Relaxed surfaces of IrCuAl2 (P4/mmm)

Miller indices refer to the conventional cell with roughly a = 3.0 Å, c = 5.9 Å. A slab's termination, or an adsorbate's site, needn't be the most stable one. Unless it was free, the lattice is the bulk crystal's, which may come from another functional.

A (102) slab (14 Al, 7 Cu and 7 Ir atoms), relaxed in r2SCAN+rVV10:
28
Lattice="2.9555 0 0 0 8.4174 0 0 0 26.9808" pbc="T T F"
Al 1.478 6.575 7.025
Al 1.478 2.483 7.124
Cu 0 0.308 7.158
Ir 0 4.543 7.367
Al 1.478 0.201 9.199
Ir 0 2.27 9.331
Al 1.478 4.426 9.347
Cu 0 6.569 9.278
Ir 0 0.111 11.355
Al 1.478 2.252 11.408
Cu 0 4.338 11.45
Al 1.478 6.419 11.36
Al 1.478 0.164 13.463
Cu 0 2.249 13.49
Al 1.478 4.333 13.518
Ir 0 6.457 13.49
Cu 0 0.16 15.531
Al 1.478 2.246 15.573
Ir 0 4.387 15.626
Al 1.478 6.496 15.621
Al 1.478 0.071 17.634
Ir 0 2.228 17.65
Cu 0 6.346 17.703
Al 1.478 4.296 17.781
Ir 0 8.372 19.614
Cu 0 4.19 19.823
Al 1.478 2.014 19.857
Al 1.478 6.34 19.955

A (110) slab (14 Al, 7 Cu and 7 Ir atoms), relaxed in r2SCAN+rVV10:
28
Lattice="4.1797 0 0 0 5.9927 0 0 0 26.8592" pbc="T T F"
Al 2.09 1.418 6.98
Al 2.09 4.575 6.98
Cu 0 2.996 7.153
Ir 0 0 7.258
Al 0 1.499 9.21
Cu 2.09 2.996 9.179
Al 0 4.494 9.21
Ir 2.09 0 9.321
Al 2.09 1.525 11.331
Cu 0 2.996 11.323
Al 2.09 4.468 11.331
Ir 0 0 11.358
Ir 2.09 0 13.43
Al 0 1.521 13.43
Cu 2.09 2.996 13.43
Al 0 4.472 13.43
Ir 0 0 15.502
Al 2.09 1.525 15.528
Cu 0 2.996 15.537
Al 2.09 4.468 15.528
Ir 2.09 0 17.538
Al 0 1.499 17.65
Al 0 4.494 17.65
Cu 2.09 2.996 17.68
Ir 0 0 19.601
Cu 0 2.996 19.706
Al 2.09 1.418 19.879
Al 2.09 4.575 19.879

A (104) slab (16 Al, 8 Cu and 8 Ir atoms), relaxed in r2SCAN+rVV10:
32
Lattice="2.9555 0 0 0 13.2542 0 0 0 25.056" pbc="T T F"
Al 1.478 1.021 7.284
Cu 0 9.21 7.908
Ir 0 2.827 8.107
Al 1.478 11.174 8.397
Al 1.478 4.822 8.453
Ir 0 13.18 9.034
Cu 0 6.789 9.159
Al 1.478 8.73 9.832
Al 1.478 2.024 9.951
Cu 0 4.106 10.559
Ir 0 10.707 10.597
Al 1.478 12.726 11.109
Al 1.478 6.077 11.15
Ir 0 8.061 11.873
Cu 0 1.373 11.964
Al 1.478 3.395 12.481
Al 1.478 10.079 12.575
Cu 0 12.101 13.092
Ir 0 5.413 13.183
Al 1.478 0.749 13.947
Al 1.478 7.397 13.906
Ir 0 2.768 14.459
Cu 0 9.368 14.497
Al 1.478 11.45 15.105
Al 1.478 4.745 15.224
Cu 0 6.685 15.897
Ir 0 0.294 16.022
Al 1.478 8.652 16.603
Al 1.478 2.3 16.659
Ir 0 10.647 16.949
Cu 0 4.264 17.148
Al 1.478 12.453 17.772

A (203) slab (36 Al, 18 Cu and 18 Ir atoms), relaxed in r2SCAN+rVV10:
72
Lattice="2.9555 0 0 0 29.8171 0 0 0 25.0121" pbc="T T F"
Cu 0 2.509 7.324
Al 1.478 0.467 7.378
Al 1.478 15.239 7.455
Ir 0 13.308 7.943
Al 1.478 11.24 8.02
Al 1.478 26.268 8.028
Ir 0 28.339 7.999
Cu 0 24.13 8.339
Al 1.478 6.989 8.435
Cu 0 9.113 8.359
Al 1.478 21.995 8.41
Al 1.478 17.93 8.934
Ir 0 20.005 8.942
Ir 0 5.011 8.983
Al 1.478 2.948 9.217
Cu 0 15.833 9.436
Cu 0 0.817 9.668
Al 1.478 13.581 9.914
Al 1.478 28.513 9.968
Ir 0 11.426 10.218
Ir 0 26.368 10.231
Al 1.478 9.349 10.39
Al 1.478 24.297 10.379
Cu 0 7.284 10.64
Cu 0 22.241 10.638
Al 1.478 20.114 10.92
Al 1.478 5.192 10.971
Ir 0 17.967 11.186
Ir 0 3.059 11.37
Al 1.478 15.899 11.546
Al 1.478 0.992 11.741
Cu 0 13.842 11.982
Cu 0 28.746 12.033
Al 1.478 11.759 12.28
Al 1.478 26.666 12.3
Ir 0 9.635 12.506
Ir 0 24.544 12.506
Al 1.478 7.511 12.732
Al 1.478 22.422 12.712
Cu 0 5.429 13.03
Cu 0 20.342 12.979
Al 1.478 18.279 13.271
Al 1.478 3.372 13.466
Ir 0 16.211 13.642
Ir 0 1.304 13.826
Al 1.478 14.078 14.041
Al 1.478 28.974 14.092
Cu 0 11.987 14.372
Cu 0 26.847 14.374
Al 1.478 9.922 14.622
Al 1.478 24.791 14.633
Ir 0 7.844 14.794
Ir 0 22.719 14.781
Al 1.478 20.575 15.044
Al 1.478 5.69 15.098
Cu 0 18.453 15.344
Cu 0 3.438 15.576
Al 1.478 16.322 15.795
Ir 0 14.26 16.029
Al 1.478 1.341 16.078
Ir 0 29.083 16.07
Al 1.478 12.282 16.577
Al 1.478 27.093 16.602
Cu 0 10.158 16.653
Cu 0 24.958 16.673
Al 1.478 8.03 16.992
Ir 0 20.749 17.013
Al 1.478 22.82 16.984
Ir 0 5.963 17.069
Al 1.478 4.032 17.557
Al 1.478 18.803 17.634
Cu 0 16.762 17.688

A (103) slab (28 Al, 14 Cu and 14 Ir atoms), relaxed in r2SCAN+rVV10:
56
Lattice="2.9555 0 0 0 21.4035 0 0 0 25.905" pbc="T T F"
Cu 0 1.872 7.289
Al 1.478 3.905 7.632
Al 1.478 14.853 7.6
Ir 0 5.89 8.227
Ir 0 16.753 8.174
Al 1.478 7.918 8.251
Al 1.478 18.777 8.292
Cu 0 9.91 8.848
Cu 0 20.818 8.774
Al 1.478 11.943 9.113
Al 1.478 1.425 9.208
Ir 0 13.992 9.503
Ir 0 3.432 9.842
Al 1.478 16.164 10.088
Al 1.478 5.51 10.186
Cu 0 7.593 10.47
Cu 0 18.25 10.504
Al 1.478 20.277 10.832
Al 1.478 9.569 10.864
Ir 0 0.908 11.306
Ir 0 11.617 11.288
Al 1.478 13.712 11.604
Al 1.478 2.982 11.824
Cu 0 15.749 12.094
Cu 0 5.01 12.26
Al 1.478 7.08 12.522
Al 1.478 17.795 12.517
Ir 0 9.16 12.953
Ir 0 19.862 12.953
Al 1.478 0.526 13.388
Al 1.478 11.24 13.383
Cu 0 13.31 13.645
Cu 0 2.572 13.811
Al 1.478 15.338 14.081
Al 1.478 4.609 14.302
Ir 0 6.704 14.617
Ir 0 17.412 14.599
Al 1.478 8.751 15.041
Al 1.478 19.447 15.074
Cu 0 0.07 15.401
Cu 0 10.728 15.435
Al 1.478 12.81 15.719
Al 1.478 2.156 15.817
Ir 0 14.889 16.063
Ir 0 4.328 16.402
Al 1.478 16.895 16.697
Al 1.478 6.378 16.792
Cu 0 8.41 17.057
Cu 0 18.906 17.131
Al 1.478 20.947 17.613
Ir 0 1.568 17.731
Al 1.478 10.403 17.654
Ir 0 12.431 17.678
Al 1.478 3.467 18.305
Al 1.478 14.415 18.273
Cu 0 16.449 18.616

A (203) slab (18 Al, 9 Cu and 9 Ir atoms), relaxed in r2SCAN+rVV10 with the first 14 atoms held:
36
Lattice="2.9555 0 0 0 14.9086 0 0 0 24.6999" pbc="T T F"
Cu 0 7.227 10.412
Al 1.478 5.164 10.724
Ir 0 3.06 11.006
Al 1.478 0.956 11.288
Cu 0 13.802 11.6
Al 1.478 11.739 11.912
Ir 0 9.635 12.194
Al 1.478 7.532 12.476
Cu 0 5.469 12.788
Al 1.478 3.406 13.1
Ir 0 1.302 13.382
Al 1.478 14.107 13.664
Cu 0 12.044 13.976
Al 1.478 9.982 14.288
Al 1.478 0.339 7.184
Ir 0 13.296 7.605
Al 1.478 11.226 7.668
Cu 0 9.114 8.032
Al 1.478 6.999 8.157
Al 1.478 2.973 8.744
Ir 0 5.032 8.739
Cu 0 0.888 9.193
Al 1.478 13.549 9.571
Ir 0 11.389 9.861
Al 1.478 9.309 10.072
Ir 0 7.888 14.526
Al 1.478 5.729 14.83
Cu 0 3.577 15.15
Al 1.478 1.398 15.541
Ir 0 14.243 15.671
Al 1.478 12.269 16.224
Cu 0 10.141 16.336
Al 1.478 8.014 16.715
Ir 0 5.94 16.789
Cu 0 1.965 17.417
Al 1.478 3.994 17.417

A (101) slab (24 Al, 12 Cu and 12 Ir atoms), relaxed in r2SCAN+rVV10:
48
Lattice="2.9555 0 0 0 13.3638 0 0 0 30.224" pbc="T T F"
Cu 0 2.801 7.297
Al 1.478 0.793 7.643
Al 1.478 7.428 7.811
Ir 0 5.594 8.592
Ir 0 12.34 8.581
Al 1.478 10.29 8.861
Al 1.478 3.582 9.081
Cu 0 8.281 9.693
Cu 0 1.513 9.817
Al 1.478 6.158 10.51
Al 1.478 12.808 10.498
Ir 0 10.702 11.081
Ir 0 4.057 11.176
Al 1.478 2.063 11.798
Al 1.478 8.734 11.752
Cu 0 0.084 12.479
Cu 0 6.78 12.503
Al 1.478 11.432 13.062
Al 1.478 4.793 13.151
Ir 0 2.76 13.802
Ir 0 9.429 13.773
Al 1.478 0.737 14.441
Al 1.478 7.43 14.467
Cu 0 12.111 15.069
Cu 0 5.466 15.155
Al 1.478 3.476 15.783
Al 1.478 10.146 15.757
Ir 0 1.453 16.422
Ir 0 8.148 16.451
Al 1.478 12.784 17.073
Al 1.478 6.144 17.162
Cu 0 4.129 17.745
Cu 0 10.796 17.721
Al 1.478 2.15 18.426
Al 1.478 8.843 18.472
Ir 0 0.156 19.048
Ir 0 6.875 19.143
Al 1.478 4.769 19.726
Al 1.478 11.418 19.714
Cu 0 2.7 20.407
Cu 0 9.295 20.531
Al 1.478 0.631 21.143
Al 1.478 7.286 21.363
Ir 0 5.236 21.643
Ir 0 11.983 21.632
Al 1.478 10.149 22.413
Al 1.478 3.42 22.581
Cu 0 1.412 22.927

A (103) slab (14 Al, 7 Cu and 7 Ir atoms), relaxed in r2SCAN+rVV10 with the first 10 atoms held:
28
Lattice="2.9555 0 0 0 10.7018 0 0 0 25.5125" pbc="T T F"
Al 1.478 9.531 10.863
Ir 0 0.907 11.298
Al 1.478 2.985 11.732
Cu 0 5.034 12.125
Al 1.478 7.083 12.518
Ir 0 9.16 12.953
Al 1.478 0.536 13.387
Cu 0 2.585 13.78
Al 1.478 4.634 14.173
Ir 0 6.712 14.608
Cu 0 1.867 7.257
Al 1.478 3.909 7.557
Ir 0 5.902 8.17
Al 1.478 7.941 8.258
Cu 0 10.001 8.79
Al 1.478 1.341 9.169
Ir 0 3.387 9.745
Al 1.478 5.475 10.1
Cu 0 7.534 10.481
Al 1.478 8.756 15.04
Cu 0 0.041 15.428
Al 1.478 2.141 15.773
Ir 0 4.299 16.288
Al 1.478 6.324 16.752
Cu 0 8.337 17.044
Al 1.478 10.301 17.638
Ir 0 1.619 17.71
Al 1.478 3.526 18.24

A (001) slab (12 Al, 6 Cu and 6 Ir atoms), relaxed in r2SCAN+rVV10:
24
Lattice="2.9555 0 0 0 5.911 0 0 0 32.2981" pbc="T T F"
Cu 0 0 7.213
Al 1.478 1.412 8.608
Al 1.478 4.499 8.608
Ir 0 2.956 10.049
Ir 0 0 10.299
Al 1.478 1.532 11.682
Al 1.478 4.379 11.682
Cu 0 0 13.167
Cu 0 2.956 13.198
Al 1.478 1.485 14.63
Al 1.478 4.426 14.63
Ir 0 0 16.132
Ir 0 2.956 16.166
Al 1.478 1.471 17.669
Al 1.478 4.44 17.669
Cu 0 0 19.1
Cu 0 2.956 19.131
Al 1.478 1.423 20.616
Al 1.478 4.488 20.616
Ir 0 2.956 21.999
Ir 0 0 22.249
Al 1.478 1.544 23.69
Al 1.478 4.367 23.69
Cu 0 2.956 25.085

A (321) slab (52 Al, 26 Cu and 26 Ir atoms), relaxed in r2SCAN+rVV10:
104
Lattice="8.9212 0 0 -2.1762 14.4497 0 0 0 24.8779" pbc="T T F"
Cu 6.673 2.323 7.345
Al 5.207 6.872 7.429
Al 4.17 14.226 7.38
Al 4.304 1.947 7.599
Ir 4.784 4.462 7.723
Al 3.343 9.218 7.661
Ir 3.627 11.804 7.729
Cu 2.784 6.576 7.947
Al 2.4 3.98 8.036
Al 1.31 11.174 7.966
Cu 1.701 13.805 7.981
Al 0.312 6.248 8.438
Ir 1.009 8.684 8.445
Al -0.786 13.48 8.423
Ir 2.05 1.471 8.462
Al 8.51 1.138 8.554
Cu -0.045 3.649 8.708
Al 7.46 8.426 8.732
Cu -1.028 10.923 8.783
Al 5.352 10.726 9.133
Ir 6.815 6.061 9.224
Ir 5.729 13.245 9.202
Al 6.387 3.554 9.365
Cu 4.956 8.202 9.588
Cu 6.003 0.938 9.671
Al 4.318 5.581 9.84
Al 3.242 12.805 9.86
Ir 3.968 3.005 10.087
Ir 2.946 10.202 10.058
Al 3.481 0.486 10.204
Al 2.419 7.697 10.21
Cu 0.757 12.417 10.341
Cu 1.85 5.195 10.412
Al 1.469 2.67 10.544
Al 0.437 9.874 10.535
Ir 0.962 0.169 10.833
Ir -0.096 7.371 10.849
Al -0.606 4.872 10.949
Al -1.693 12.112 10.909
Cu 7.924 2.315 11.01
Cu 6.815 9.604 11.001
Al 5.242 14.282 11.447
Al 6.332 7.1 11.453
Ir 4.802 11.74 11.634
Ir 5.852 4.572 11.671
Al 5.467 1.994 11.868
Al 4.384 9.189 11.866
Cu 3.874 6.685 12.144
Cu 2.787 13.932 12.115
Al 2.311 11.407 12.213
Al 3.39 4.175 12.267
Ir 2.937 1.651 12.439
Ir 1.849 8.876 12.439
Al 0.308 13.578 12.611
Al 1.388 6.346 12.664
Cu -0.176 11.068 12.733
Cu 0.912 3.821 12.763
Al 0.408 1.309 13.01
Al -0.686 8.564 13.012
Ir 7.818 6.013 13.244
Ir 6.768 13.18 13.207
Al 7.378 3.471 13.431
Al 6.288 10.653 13.425
Cu 6.872 0.988 13.868
Cu 5.805 8.149 13.877
Al 4.305 12.881 13.929
Ir 4.913 3.134 14.045
Al 5.391 5.64 13.969
Ir 3.794 10.382 14.029
Al 4.406 0.633 14.334
Al 3.261 7.878 14.343
Cu 2.942 5.335 14.537
Cu 1.848 12.558 14.466
Al 2.394 2.817 14.674
Al 1.28 10.055 14.668
Ir 1.907 0.298 14.791
Ir 0.752 7.551 14.82
Al 0.456 4.947 15.018
Al -0.619 12.171 15.038
Cu -0.128 2.365 15.207
Cu -1.257 9.551 15.29
Al 6.233 14.198 15.513
Ir 6.891 4.507 15.676
Al 7.268 7.026 15.745
Ir 5.804 11.692 15.654
Cu 4.726 6.83 16.095
Al 5.16 9.326 16.146
Cu 3.743 14.103 16.17
Al 6.286 2.165 16.324
Ir 3.825 1.832 16.416
Ir 2.69 9.069 16.433
Al 3.386 11.505 16.44
Al 4.484 4.273 16.455
Al 1.299 13.772 16.842
Cu 1.997 3.948 16.897
Al 2.388 6.579 16.912
Cu 0.915 11.177 16.931
Ir 0.071 5.949 17.149
Al 0.356 8.534 17.217
Ir -1.085 13.291 17.155
Al 1.571 1.356 17.279
Al -1.508 10.88 17.449
Cu 8.123 0.98 17.533
Al -0.472 3.526 17.498

A (101) slab (12 Al, 6 Cu and 6 Ir atoms), relaxed in r2SCAN+rVV10 with the first 10 atoms held:
24
Lattice="2.9555 0 0 0 6.6819 0 0 0 29.5501" pbc="T T F"
Cu 0 0.073 11.787
Al 1.478 4.78 12.461
Ir 0 2.76 13.113
Al 1.478 0.74 13.764
Cu 0 5.447 14.438
Al 1.478 3.473 15.112
Ir 0 1.453 15.763
Al 1.478 6.114 16.415
Cu 0 4.14 17.089
Al 1.478 2.166 17.763
Al 1.478 0.784 7.155
Ir 0 5.628 7.94
Al 1.478 3.583 8.238
Cu 0 1.6 9.069
Al 1.478 6.132 9.848
Ir 0 4.036 10.454
Al 1.478 2.064 11.105
Ir 0 0.167 18.4
Al 1.478 4.76 19.073
Cu 0 2.713 19.76
Al 1.478 0.613 20.511
Ir 0 5.28 20.988
Al 1.478 3.468 21.921
Cu 0 1.468 22.271
